Relaxed structures: amorphous Hf54Zr32Si14 oxide

A learned potential made each cell by melting and quenching, and DFT then relaxed it at 0 K.

A cell of the glass, with its volume free (Hf18O68Si5Zr11), relaxed in r2SCAN+rVV10:
102
Lattice="10.807 0 0 0 10.807 0 0 0 10.807" pbc="T T T"
Zr 5.831 7.536 0.099
O 10.676 9.919 0.09
O 1.286 1.427 0.358
O 3.673 7.532 0.46
O 5.35 0.195 0.606
O 0.426 4.055 0.675
O 9.322 6.12 0.733
O 4.496 3.044 0.816
Si 0.565 8.631 0.819
O 2.729 4.997 0.88
Hf 2.402 2.974 1.149
Zr 9.214 3.937 1.177
O 5.601 5.811 1.173
Hf 10.217 0.833 1.306
Zr 3.745 10.1 1.484
O 7.05 3.523 1.667
O 1.752 9.255 1.716
O 8.416 0.169 1.762
O 5.331 8.698 1.84
O 10.318 8.161 1.97
Zr 3.736 6.238 2.124
Si 9.227 6.921 2.176
O 3.683 1.181 2.438
O 7.756 7.51 2.455
O 9.867 2.464 2.558
Zr 5.387 2.748 2.689
O 1.75 3.123 3.006
O 1.904 6.844 2.988
O 0.311 0.206 3.057
O 4.173 4.316 3.148
O 9.843 5.692 3.072
Hf 7.869 0.575 3.554
Zr 6.227 8.504 3.65
O 3.165 9.618 3.626
O 5.883 10.737 3.614
O 4.852 6.921 3.841
Hf 1.146 9.146 3.753
O 7.061 2.348 3.999
Zr 0.301 1.933 4.244
O 8.057 9.551 4.345
Zr 0.679 6.012 4.426
Hf 3.927 0.439 4.528
O 10.214 7.946 4.473
O 4.631 2.37 4.687
Zr 2.945 3.557 4.699
O 9.263 1.344 5.001
O 2.185 1.557 4.974
O 0.438 3.99 5.039
O 2.693 5.473 5.237
O 7.629 7.289 5.169
Si 8.818 8.409 5.188
O 1.82 7.818 5.287
O 5.156 8.868 5.445
O 8.616 4.525 5.517
Hf 3.768 7.291 5.54
O 0.794 10.04 5.531
Hf 7.924 2.654 5.855
Zr 7.016 5.638 6.215
O 6.224 3.712 6.402
O 0.089 6.381 6.415
O 4.426 0.424 6.456
O 9.323 9.02 6.596
O 4.987 6.066 6.691
Zr 0.514 8.486 6.798
O 3.361 3.371 6.988
Hf 10.207 4.574 6.999
O 7.109 1.386 7.244
Hf 5.202 2.104 7.345
O 0.738 3.16 7.407
O 3.535 8.318 7.36
O 6.987 8.992 7.503
Hf 5.155 9.571 7.474
O 8.977 3.052 7.63
O 8.173 5.792 7.719
Si 2.144 2.876 8.046
Hf 4.145 5.107 8.267
O 2.337 1.331 8.383
O 1.402 9.253 8.443
Hf 8.558 9.3 8.61
O 9.914 0.275 8.668
O 9.93 7.856 8.719
O 5.161 0.523 8.773
O 2.625 6.285 8.85
O 5.067 3.425 8.895
O 10.561 5.215 8.966
Hf 8.535 1.746 9.051
O 2.408 3.814 9.367
Hf 2.976 8.247 9.427
O 4.978 8.693 9.402
Hf 1.162 0.167 9.464
O 5.487 5.849 9.517
Hf 8.877 6.303 9.52
O 7.538 10.706 9.721
O 7.66 7.883 9.999
Si 6.107 0.625 10.103
O 6.765 2.124 10.121
O 8.031 4.467 10.216
Hf 1.294 5.42 10.257
O 2.781 10.075 10.403
O 1.092 7.465 10.646
Hf 6.054 4.1 10.678
O 9.436 2.208 10.778

A cell of the glass, with its volume free (Hf18O66Si4Zr11), relaxed in r2SCAN+rVV10:
99
Lattice="10.723 0 0 0 10.723 0 0 0 10.723" pbc="T T T"
O 1.425 8.036 0.033
O 0.395 1.632 0.116
O 2.665 3.324 0.229
O 8.752 6.013 0.24
Zr 0.239 6.434 0.201
O 6.097 1.34 0.29
Hf 4.052 1.848 0.311
O 8.728 2.634 0.281
O 3.625 9.008 0.399
O 6.505 4.462 0.615
Zr 6.988 6.922 0.631
O 4.886 6.767 0.721
O 2.301 5.826 0.869
O 6.367 8.969 0.909
O 8.796 10.616 1.057
O 0.051 4.255 1.176
O 2.771 0.63 1.267
Si 9.524 3.283 1.552
O 0.641 9.961 1.551
Zr 6.832 0.071 1.729
Hf 4.646 8.425 1.948
O 4.581 2.969 1.97
O 10.542 7.143 2.044
O 8.275 7.928 1.997
Zr 3.026 4.387 2.128
O 8.473 4.147 2.435
Zr 9.815 9.112 2.524
Zr 1.277 0.905 2.588
O 6.829 6.037 2.602
O 10.074 2.236 2.726
Hf 6.318 3.926 2.663
O 5.076 10.4 2.723
O 1.817 2.809 2.818
Hf 8.912 6.121 2.845
O 7.182 1.868 2.981
O 4.584 5.224 3.184
O 3.287 8.415 3.402
O 8.004 10.038 3.592
O 5.765 8.133 3.939
O 10.501 0.135 3.971
O 2.429 0.107 4.149
O 2.203 4.791 4.058
Hf 0.448 3.548 4.207
O 10.325 5.36 4.152
Zr 8.591 1.296 4.296
O 10.549 8.344 4.408
Hf 4.236 9.766 4.48
O 6.605 4.393 4.634
Hf 5.73 6.145 4.618
O 8.316 6.942 4.636
Hf 7.398 8.745 5.112
O 9.467 2.916 5.165
Zr 1.064 9.746 5.278
Si 2.837 5.113 5.497
O 3.858 6.388 5.652
O 5.917 10.088 5.698
O 1.185 2.634 5.769
Hf 10.233 6.619 5.765
O 7.666 1.63 6.124
O 3.689 3.93 6.213
O 1.509 5.766 6.239
O 3.155 9.158 6.192
O 8.527 9.839 6.39
O 6.32 7.306 6.464
O 0.422 0.198 6.775
O 0.736 8.166 6.758
O 2.764 1.014 6.939
O 9.545 4.996 6.886
Si 1.143 1.728 7.132
Hf 8.807 3.082 7.127
O 8.97 7.413 7.154
Hf 2.583 7.276 7.292
Hf 7.095 0.173 7.485
O 5.264 1.113 7.619
Hf 3.917 2.624 7.662
Hf 3.881 10.248 7.866
O 10.427 2.228 8.043
Si 5.927 7.619 8.027
Zr 9.913 9.086 8.034
O 5.749 9.266 8.192
O 1.996 2.776 8.279
O 7.636 4.27 8.436
O 4.463 7.012 8.391
O 7.929 1.726 8.698
Hf 8.871 5.982 8.654
O 2.685 8.863 8.733
O 2.084 6.208 8.86
O 8.358 10.038 8.94
O 7 7.025 9.123
O 4.831 3.101 9.389
O 10.489 4.898 9.4
O 10.024 7.565 9.388
O 0.184 10.263 9.413
O 3.325 0.59 9.51
Zr 6.824 3.156 9.945
Zr 0.912 3.338 9.947
Hf 9.367 0.771 10.068
Hf 3.225 7.135 10.249
Hf 1.884 10.001 10.573

A cell of the glass, with its volume free (Hf18O66Si5Zr10), relaxed in r2SCAN+rVV10:
99
Lattice="10.7102 0 0 0 10.7102 0 0 0 10.7102" pbc="T T T"
O 4.271 1.795 0.15
O 10.081 2.944 0.187
O 10.529 0.335 0.336
O 7.295 1.351 0.716
Hf 5.689 5.568 0.804
Hf 5.828 8.805 0.78
O 7.924 8.801 0.887
O 4.346 10.141 0.877
O 7.883 5.561 0.991
O 3.687 4.718 1.055
Si 0.862 7.152 1.125
O 1.683 2.58 1.197
O 6.261 3.503 1.292
O 9.993 7.262 1.39
O 1.467 5.703 1.455
O 5.026 7.262 1.622
O 1.518 8.571 1.608
Hf 3.187 0.946 1.668
Hf 10.268 1.634 1.859
Si 7.189 2.356 2.002
O 8.656 3.051 2.389
Zr 2.419 4.137 2.554
O 1.196 0.548 2.826
Hf 8.443 9.094 2.812
O 6.319 9.394 2.775
O 8.898 0.39 2.869
Hf 8.309 5.122 2.939
O 6.218 5.385 2.945
O 3.336 2.394 3.152
O 6.573 1.771 3.359
O 3.459 10.381 3.355
O 8.38 7.117 3.586
Hf 1.596 9.284 3.624
O 0.826 3.07 3.678
O 10.227 5.261 3.653
O 10.315 8.968 3.739
O 3.61 5.266 3.87
Si 5.205 5.641 4.163
O 1.445 7.201 4.164
Zr 4.97 9.279 4.26
Hf 1.968 1.617 4.55
Zr 10.164 7.071 4.622
O 4.966 7.202 4.623
Hf 7.747 0.915 4.719
O 8.203 4.293 4.843
O 7.847 9.486 4.82
O 2.997 8.775 5.124
O 9.523 1.777 5.175
Zr 10.305 3.915 5.327
O 5.74 0.02 5.354
O 5.673 4.804 5.428
O 1.27 10.59 5.547
Zr 2.885 6.608 5.596
O 3.455 2.094 5.844
O 1.846 4.817 5.901
O 6.894 2.139 6.155
O 0.952 2.454 6.262
O 10.105 5.843 6.261
O 9.473 8.235 6.435
Si 8.131 9.167 6.415
Hf 7.181 4.036 6.569
Hf 5.094 1.326 6.78
Zr 10.407 0.838 6.874
O 8.526 10.682 6.862
O 1.427 7.448 6.993
O 9.198 3.723 7.104
O 3.934 7.668 7.124
Hf 2.38 9.317 7.102
O 6.946 8.431 7.18
Zr 2.57 3.397 7.272
O 3.955 10.463 7.363
O 4.962 3.346 7.478
O 6.175 5.67 7.807
Zr 10.401 7.06 7.886
O 3.419 5.152 8.077
O 0.626 10.102 8.074
Si 4.977 4.725 8.336
Hf 5.484 7.662 8.359
O 2.685 1.778 8.56
O 10.362 1.9 8.569
O 5.632 1.078 8.72
O 7.466 3.318 8.921
Hf 9.364 3.663 9.134
O 1.411 4.058 9.166
O 9.435 5.74 9.176
O 2.632 9.166 9.156
O 9.78 8.374 9.378
Hf 3.97 0.051 9.535
O 5.42 9.275 9.5
O 4.236 6.625 9.848
O 5.241 4.289 9.858
Zr 1.182 2.068 9.982
O 6.629 7.092 10.148
Hf 0.821 9.493 10.05
Hf 6.098 2.391 10.17
Zr 2.65 5.547 10.172
O 1.208 7.172 10.183
Hf 8.602 7.125 10.584
O 2.162 0.315 10.66

A cell of the glass, with its volume free (Hf18O68Si5Zr11), relaxed in r2SCAN+rVV10:
102
Lattice="10.8921 0 0 0 10.8921 0 0 0 10.8921" pbc="T T T"
O 8.196 7.289 0.169
O 10.417 5.272 0.34
O 1.509 10.078 0.29
Hf 0.257 3.35 0.485
Hf 8.457 0.669 0.591
O 10.485 1.379 0.56
O 4.916 1.755 0.689
Zr 3.51 3.44 0.715
Hf 1.425 6.515 0.721
O 5.213 7.951 0.715
Hf 3.449 9.349 0.89
Hf 8.401 5.255 1.519
Hf 9.225 8.586 1.472
O 9.318 3.319 1.693
O 6.489 5.451 1.786
Hf 0.546 0.044 1.869
O 2.907 7.557 1.945
Si 5.298 0.949 2.047
O 1.559 3.267 1.979
O 6.951 0.874 2.131
Hf 4.941 6.528 2.145
O 4.838 10.261 2.12
O 9.348 10.682 2.21
O 3.716 4.818 2.313
O 0.193 8.969 2.334
O 9.438 6.827 2.399
O 2.393 10.234 2.633
O 7.744 8.86 2.74
O 1.069 6.182 2.845
O 4.488 1.52 3.314
O 0.155 1.519 3.449
Hf 2.135 4.386 3.608
O 8.58 4.864 3.597
Zr 1.706 8.242 3.625
Zr 9.41 3.041 3.737
Zr 7.621 10.513 3.796
O 5.465 7.245 3.865
Hf 10.187 6.079 4.12
O 8.123 1.693 4.321
O 0.149 4.236 4.29
Hf 3.858 10.651 4.29
O 2.383 2.641 4.636
Si 1.163 1.585 4.72
O 3.206 8.79 4.694
O 5.845 10.257 4.798
O 1.708 0.049 4.906
O 0.06 7.901 4.895
O 2.666 5.688 5.019
Si 6.127 7.218 5.325
O 7.528 8.145 5.52
O 6.427 5.73 5.822
O 8.263 10.666 5.809
O 5.844 2.078 5.916
O 8.939 3.55 5.965
O 9.374 6.239 5.98
O 0.419 1.733 6.153
O 3.712 0.352 6.323
Hf 7.71 1.878 6.381
O 5.215 8.03 6.454
Si 2.645 5.226 6.589
Hf 9.622 8.161 6.572
Hf 6.597 9.664 6.722
O 3.836 4.182 6.89
O 1.233 4.501 6.895
Hf 1.714 0.006 6.999
Hf 4.259 2.285 7.002
Hf 7.898 5.212 7.02
O 10.683 9.893 7.071
Zr 10.585 3.389 7.336
O 2.765 6.552 7.478
O 9.271 1.76 7.847
O 7.046 3.586 7.815
O 7.059 0.455 7.911
O 8.248 9.051 7.863
O 2.418 1.706 8.029
O 2.296 9.311 8.044
Zr 3.901 7.938 8.166
O 9.618 4.844 8.293
O 10.48 7.592 8.338
Zr 9.271 10.755 8.346
O 7.725 6.618 8.506
O 5.63 9.358 8.566
O 5.042 2.09 8.813
O 0.658 0.316 8.939
O 5.118 6.862 9.23
Si 1.471 1.691 9.35
O 0.391 2.925 9.292
Hf 9.452 6.321 9.625
Zr 0.845 9.026 9.568
Zr 5.726 0.357 9.666
Zr 6.489 3.582 9.736
Zr 6.526 7.986 9.974
O 4.051 10.353 10.228
O 7.347 1.836 10.326
O 2.434 7.821 10.254
O 9.591 10.057 10.32
O 4.827 4.346 10.547
O 7.969 4.703 10.466
O 2.175 2 10.753
O 7.101 10.103 10.754
O 2.01 4.789 10.882
O 10.788 7.667 10.873

A cell of the glass, with its volume free (Hf18O66Si4Zr11), relaxed in r2SCAN+rVV10:
99
Lattice="10.6065 0 0 0 10.6065 0 0 0 10.6065" pbc="T T T"
Hf 9.489 1.492 0.033
O 0.179 4.572 0.058
O 0.972 1.909 0.204
O 8.644 8.042 0.207
O 7.739 0.325 0.265
O 2.673 3.471 0.432
O 5.589 3.508 0.518
Hf 1.739 8.477 0.585
O 3.764 9.017 0.623
O 8.012 2.712 0.743
O 5.203 6.256 0.685
Hf 3.267 5.423 0.93
Si 0.975 3.507 1
O 7.577 5.289 1.19
O 0.298 7.031 1.2
O 10.043 10.328 1.333
O 5.79 1.143 1.74
Hf 4.24 2.588 1.69
Zr 5.411 9.651 1.666
O 10.351 2.705 1.947
Hf 8.833 8.748 2.132
O 1.553 4.578 2.171
O 2.667 6.962 2.25
Hf 0.785 0.684 2.434
O 2.653 1.524 2.433
Hf 8.456 3.837 2.415
O 1.786 9.483 2.428
O 4.28 4.544 2.573
Zr 6.085 6.096 2.572
O 5.103 7.95 2.764
O 7.28 9.909 2.767
Zr 0.81 6.252 3.134
O 7.689 7.197 3.072
O 10.195 7.936 3.377
O 6.806 4.291 3.48
O 9.569 5.234 3.474
O 4.404 10.29 3.456
O 4.845 2.236 3.626
Hf 3.301 8.468 3.629
Zr 6.656 1.044 3.828
O 8.403 2.021 3.791
O 10.286 0.052 3.956
O 1.079 2.106 4.369
Hf 3.273 1.175 4.457
O 1.73 7.461 4.611
O 5.297 5.974 4.689
Hf 5.086 3.989 4.763
Hf 8.556 6.555 4.888
O 2.242 10.07 4.945
O 8.758 8.865 5.002
O 1.308 5.032 5.058
Hf 0.269 9.001 5.08
O 3.099 3.184 5.275
Si 1.475 3.441 5.298
Hf 9.86 1.502 5.41
O 6.299 2.542 5.409
O 4.08 8.187 5.509
O 6.983 10.585 5.71
O 10.159 7.137 5.914
O 6.833 7.693 5.893
O 4.373 0.711 6.123
Si 7.629 9.12 6.096
O 8.311 5.077 6.175
O 0.302 3.088 6.407
O 10.415 10.521 6.498
Hf 5.164 6.802 6.599
Hf 1.284 6.46 6.656
Hf 3.376 9.697 6.739
O 8.51 2.151 6.753
O 5.016 4.516 6.851
O 1.546 8.503 6.963
Zr 6.614 1.724 7.165
O 3.131 5.912 7.337
O 8.135 9.013 7.609
Zr 9.289 4.068 7.704
O 2.225 0.402 7.844
Si 3.795 4.516 7.991
O 0.193 5.521 8.043
O 4.44 8.511 7.952
O 2.932 3.162 8.131
Zr 0.566 9.777 8.405
O 6.005 6.576 8.569
O 6.451 0.394 8.695
O 6.63 3.097 8.735
O 9.578 2.64 9.071
O 8.422 5.306 9.18
O 9.56 10.542 9.248
O 0.429 8.006 9.403
Zr 2.551 1.628 9.476
O 4.288 4.95 9.466
Hf 7.805 9.459 9.501
Zr 4.627 7.668 9.767
Zr 6.513 4.97 9.942
Zr 10.017 6.346 10.048
O 1.69 10.206 10.092
O 2.73 6.914 10.229
Hf 6.377 1.738 10.347
O 4.267 1.358 10.372
O 6.149 8.804 10.534

A cell of the glass, with its volume free (Hf18O66Si5Zr10), relaxed in r2SCAN+rVV10:
99
Lattice="10.7196 0 0 0 10.7196 0 0 0 10.7196" pbc="T T T"
O 8.092 9.866 0.013
O 1.85 5.734 0.082
O 5.271 9.34 0.111
O 10.427 8.087 0.175
O 3.419 3.245 0.275
O 6.978 7.455 0.669
Hf 4.528 1.283 0.813
Hf 0.027 6.217 1.063
Zr 3.042 7.217 1.117
O 4.501 5.503 1.242
O 10.001 0.586 1.429
Si 3.869 3.98 1.626
Zr 9.353 9.238 1.634
Hf 6.533 5.698 1.691
Hf 9.477 2.798 1.925
Hf 5.989 8.956 2.049
O 4.967 2.931 2.15
O 5.549 0.23 2.238
O 10.542 4.574 2.168
O 3.006 0.812 2.252
O 1.488 7.023 2.338
O 9.581 7.209 2.449
O 4.127 8.129 2.5
O 8.017 4.47 2.589
O 0.566 2.377 2.745
Hf 1.114 0.482 2.753
O 2.822 4.348 2.827
O 0.28 9.369 2.895
O 7.897 9.262 2.97
O 6.471 7.18 3.063
O 8.379 1.792 3.216
O 5.901 4.916 3.674
Zr 4.54 0.574 3.987
Zr 0.984 4.02 4.004
Hf 0.186 7.625 4.001
Si 7.481 4.74 4.151
O 5.684 9.297 4.304
O 3.137 9.887 4.386
Hf 4.149 4.495 4.544
O 3.902 2.422 4.588
O 0.953 0.551 4.721
Si 7.753 1.904 4.672
Hf 7.359 7.948 4.748
O 0.478 5.807 4.828
O 6.342 1.151 4.899
O 8.056 6.037 4.859
Hf 4.137 8.132 4.944
O 3.349 6.284 4.996
O 7.572 3.455 5.095
O 10.394 3.132 5.162
O 1.591 8.14 5.363
O 9.467 8.114 5.437
O 2.306 4.06 5.634
O 8.554 1.189 5.898
O 5.803 7.206 5.965
Hf 10.54 1.487 6.173
Hf 2.1 10.012 6.168
O 4.296 0.457 6.317
O 7.714 9.469 6.318
O 4.892 4.334 6.361
Hf 1.731 6.126 6.502
Hf 3.808 2.415 6.637
O 3.654 8.684 6.824
Si 9.258 9.094 6.766
O 10.567 10.087 6.752
O 1.845 1.327 6.913
Zr 6.534 0.437 6.966
O 5.632 2.195 7.575
Hf 5.245 6.026 7.652
O 0.769 7.365 7.771
O 3.253 5.93 7.878
O 0.99 4.729 7.982
O 10.322 1.964 8.159
O 2.07 9.929 8.261
O 9.107 8.788 8.381
O 5.904 9.864 8.374
O 7.744 1.196 8.509
O 3.083 2.776 8.454
O 8.237 4.168 8.46
O 7.355 6.634 8.681
Zr 1.743 1.265 9.018
Hf 10.319 3.778 8.996
O 5.149 4.513 9.018
Zr 3.946 9.294 9.005
Hf 6.562 3.013 9.132
O 5.034 7.524 9.052
Zr 0.539 8.705 9.142
Zr 2.746 4.495 9.354
Si 8.07 5.447 9.502
Hf 6.878 8.499 9.605
O 0.204 10.717 9.756
Zr 9.083 0.766 9.949
O 3.419 0.516 9.964
O 1.084 3.029 10.045
O 9.611 5.562 10.074
O 2.5 8.392 10.292
O 6.156 1.859 10.602
O 9.114 2.689 10.645
O 7.16 4.793 10.675
